Relaxed surfaces of Mn2SiCo3 (P63/mmc)

Miller indices refer to the conventional cell with roughly a = 4.7 Å, c = 7.5 Å. A slab's termination, or an adsorbate's site, needn't be the most stable one. Unless it was free, the lattice is the bulk crystal's, which may come from another functional.

A (11-20) slab with H2O added as an adsorbate (24 Co, 2 H, 16 Mn, 1 O and 8 Si atoms, net moment 102.1 μB), relaxed in r2SCAN with the first 26 atoms held:
51
Lattice="7.6102 0 0 0 8.1521 0 0 0 23.6294" pbc="T T F"
Co 5.708 0.547 5.933
Co 1.903 7.605 5.933
Mn 0.476 1.365 7.121
Mn 3.329 1.365 7.121
Co 5.708 2.702 7.093
Si 0 4.076 7.14
Si 3.805 4.076 7.14
Co 1.903 5.45 7.093
Mn 4.282 6.787 7.121
Mn 7.134 6.787 7.121
Co 5.708 0.682 8.133
Co 1.903 3.332 8.134
Co 5.708 4.82 8.134
Co 1.903 7.471 8.133
Si 0 0 9.433
Si 3.805 0 9.433
Co 1.903 1.411 9.412
Mn 4.301 2.718 9.401
Mn 7.114 2.718 9.401
Mn 0.496 5.434 9.401
Mn 3.309 5.434 9.401
Co 5.708 6.742 9.412
Co 1.903 3.387 10.525
Co 5.708 4.765 10.525
Co 5.708 0.689 10.605
Co 1.903 7.463 10.605
Mn 0.493 1.354 11.723
Mn 3.312 1.354 11.722
Co 5.707 2.669 11.712
Si 0.008 4.071 11.692
Si 3.797 4.071 11.692
Co 1.903 5.49 11.724
Mn 4.298 6.792 11.733
Mn 7.117 6.792 11.733
Co 5.708 0.742 12.992
Co 1.902 3.405 13.021
Co 5.708 4.761 12.989
Co 1.903 7.41 12.995
Si 3.806 0.009 14.002
Si 7.609 0.009 14.003
Co 1.902 1.377 14.003
Mn 4.283 2.715 13.987
Mn 7.132 2.714 13.987
Mn 0.479 5.437 14.019
Mn 3.326 5.437 14.02
Co 5.708 6.779 14.041
Co 5.706 4.616 15.189
Co 1.904 3.532 15.254
H 1.152 1.883 16.934
H 2.674 1.939 17.012
O 1.886 2.496 17.097

A (11-20) slab with NH3 added as an adsorbate (24 Co, 3 H, 16 Mn, 1 N and 8 Si atoms, net moment 102.1 μB), relaxed in r2SCAN with the first 26 atoms held:
52
Lattice="7.6102 0 0 0 8.1521 0 0 0 23.6294" pbc="T T F"
Co 5.708 0.547 5.933
Co 1.903 7.605 5.933
Mn 0.476 1.365 7.121
Mn 3.329 1.365 7.121
Co 5.708 2.702 7.093
Si 0 4.076 7.14
Si 3.805 4.076 7.14
Co 1.903 5.45 7.093
Mn 4.282 6.787 7.121
Mn 7.134 6.787 7.121
Co 5.708 0.682 8.133
Co 1.903 3.332 8.134
Co 5.708 4.82 8.134
Co 1.903 7.471 8.133
Si 0 0 9.433
Si 3.805 0 9.433
Co 1.903 1.411 9.412
Mn 4.301 2.718 9.401
Mn 7.114 2.718 9.401
Mn 0.496 5.434 9.401
Mn 3.309 5.434 9.401
Co 5.708 6.742 9.412
Co 1.903 3.387 10.525
Co 5.708 4.765 10.525
Co 5.708 0.689 10.605
Co 1.903 7.463 10.605
Mn 0.493 1.354 11.727
Mn 3.312 1.355 11.727
Co 5.708 2.662 11.718
Si 0.006 4.065 11.695
Si 3.799 4.065 11.695
Co 1.903 5.486 11.719
Mn 4.302 6.797 11.725
Mn 7.113 6.797 11.726
Co 5.708 0.743 13.001
Co 1.903 3.393 13.02
Co 5.708 4.752 12.986
Co 1.902 7.42 12.993
Mn 4.28 2.712 14.009
Mn 7.135 2.711 14.008
Mn 0.475 5.442 13.988
Mn 3.332 5.444 13.988
Co 5.708 6.775 14.043
Si 3.808 8.148 14.001
Si 7.607 8.147 14.002
Co 1.902 1.388 14.05
Co 5.709 4.639 15.184
Co 1.903 3.577 15.261
N 1.902 4.331 17.198
H 1.092 4.935 17.301
H 2.731 4.907 17.314
H 1.883 3.642 17.942

A (11-20) slab (24 Co, 16 Mn and 8 Si atoms, net moment 102.2 μB), relaxed in r2SCAN with the first 26 atoms held:
48
Lattice="7.6102 0 0 0 8.1521 0 0 0 23.6294" pbc="T T F"
Co 5.708 0.547 5.933
Co 1.903 7.605 5.933
Mn 0.476 1.365 7.121
Mn 3.329 1.365 7.121
Co 5.708 2.702 7.093
Si 0 4.076 7.14
Si 3.805 4.076 7.14
Co 1.903 5.45 7.093
Mn 4.282 6.787 7.121
Mn 7.134 6.787 7.121
Co 5.708 0.682 8.133
Co 1.903 3.332 8.134
Co 5.708 4.82 8.134
Co 1.903 7.471 8.133
Si 0 0 9.433
Si 3.805 0 9.433
Co 1.903 1.411 9.412
Mn 4.301 2.718 9.401
Mn 7.114 2.718 9.401
Mn 0.496 5.434 9.401
Mn 3.309 5.434 9.401
Co 5.708 6.742 9.412
Co 1.903 3.387 10.525
Co 5.708 4.765 10.525
Co 5.708 0.689 10.605
Co 1.903 7.463 10.605
Mn 0.494 1.358 11.728
Mn 3.311 1.359 11.728
Co 5.708 2.665 11.718
Si 3.807 4.077 11.696
Si 7.609 4.076 11.696
Co 1.903 5.488 11.721
Mn 4.301 6.795 11.729
Mn 7.115 6.795 11.729
Co 5.708 0.746 12.997
Co 1.903 3.395 12.999
Co 5.708 4.755 12.996
Co 1.902 7.411 12.996
Si 3.806 0.001 13.99
Si 7.609 0 13.991
Co 1.902 1.378 14.039
Mn 4.281 2.711 14.011
Mn 7.134 2.71 14.01
Mn 0.477 5.442 14.011
Mn 3.33 5.445 14.011
Co 5.708 6.776 14.037
Co 1.903 3.542 15.2
Co 5.709 4.626 15.197
